Relaxed point defects in Zn25Be2S26 (Imm2)

Each is one defect in a periodic cell, named by the atoms that it adds and removes. Nearby atoms may have rearranged, and its site needn't be the most stable one. Unless it was free, the lattice is the bulk crystal's, which may come from another functional.

One Zn vacancy (Be4S52Zn49), relaxed in r2SCAN:
105
Lattice="-11.2285 0 0 -22.457 -11.4253 0 -22.457 0 16.0794" pbc="T T T"
S -7.657 0 0.023
Zn -5.758 0 1.241
Zn -24.313 -7.607 1.287
Zn -16.859 -7.633 1.315
Zn -16.859 -3.793 1.315
Zn -13.085 -3.819 1.287
Zn -20.541 -7.682 1.389
Zn -9.313 -3.743 1.389
Zn -13.507 0 1.698
S -31.832 -9.585 2.592
S -28.069 -9.532 2.631
S -16.835 -5.713 2.632
S -16.841 -1.893 2.631
S -9.375 -1.84 2.592
S -24.301 -9.46 2.707
S -24.318 -5.713 2.675
S -20.558 -5.713 2.671
S -13.072 -1.965 2.707
Zn -30.018 -9.521 3.93
Zn -18.789 -1.904 3.93
Zn -33.556 -9.49 4.032
Zn -26.232 -9.486 4.021
Zn -26.25 -5.713 4.035
Zn -22.419 -5.713 4.047
Zn -18.658 -5.713 4.05
Zn -15.003 -1.939 4.021
Zn -11.099 -1.935 4.032
S -14.959 0 5.309
S -11.222 0 5.324
S -7.482 0 5.293
S -33.682 -7.597 5.4
S -29.809 -7.637 5.414
S -26.325 -7.614 5.439
S -22.453 -3.828 5.4
S -18.58 -3.788 5.414
S -15.096 -3.811 5.439
Be -28.081 -8.027 6.427
Be -16.852 -3.399 6.427
Zn -16.854 0 6.643
Zn -31.762 -7.578 6.738
Zn -20.534 -3.848 6.738
Zn -13.08 0 6.671
Zn -9.343 0 6.659
Zn -24.349 -7.577 6.753
Zn -24.349 -3.848 6.753
S -39.292 -9.453 7.918
S -16.835 -1.973 7.918
S -35.559 -9.531 8.004
S -31.794 -9.531 8
S -24.33 -1.894 8.004
S -20.565 -1.895 8
S -31.623 -5.713 8.084
S -24.497 -5.713 8.093
Zn -29.323 -5.713 9.151
Zn -26.805 -5.713 9.152
Zn -33.672 -9.513 9.338
Zn -33.669 -5.713 9.279
Zn -22.444 -1.912 9.338
Zn -41.166 -9.501 9.371
Zn -37.42 -9.497 9.369
Zn -26.191 -1.928 9.369
Zn -18.709 -1.924 9.371
S -29.896 -7.593 10.649
S -29.896 -3.832 10.649
S -37.45 -7.593 10.653
S -33.671 -7.608 10.651
S -26.221 -3.832 10.653
S -22.442 -3.818 10.651
S -26.179 0 10.708
S -22.442 0 10.663
S -18.712 0 10.715
Zn -39.29 -7.653 12.042
Zn -35.573 -7.59 11.965
Zn -31.767 -7.599 11.974
Zn -31.767 -3.827 11.974
Zn -28.061 -3.773 12.042
Zn -24.344 -3.835 11.965
Zn -28.057 0 12.079
Zn -24.261 0 12.06
Zn -20.629 0 12.081
S -39.294 -5.713 13.341
S -35.548 -5.713 13.342
S -31.793 -5.713 13.336
S -46.645 -9.493 13.434
S -43.14 -9.484 13.429
S -39.285 -9.526 13.408
S -31.911 -1.941 13.429
S -28.057 -1.899 13.408
S -24.188 -1.933 13.434
Be -44.886 -9.002 14.364
Be -33.657 -2.423 14.364
Zn -48.614 -9.49 14.734
Zn -41.151 -5.713 14.713
Zn -37.435 -5.713 14.686
Zn -33.663 -5.713 14.689
Zn -26.157 -1.936 14.734
Zn -41.177 -9.586 14.806
Zn -29.948 -1.839 14.806
S -44.887 -7.695 15.951
S -41.173 -7.608 16.035
S -37.421 -7.596 16.047
S -37.421 -3.829 16.047
S -29.945 -3.817 16.035
S -33.658 -3.73 15.951
S -26.172 0 16.044
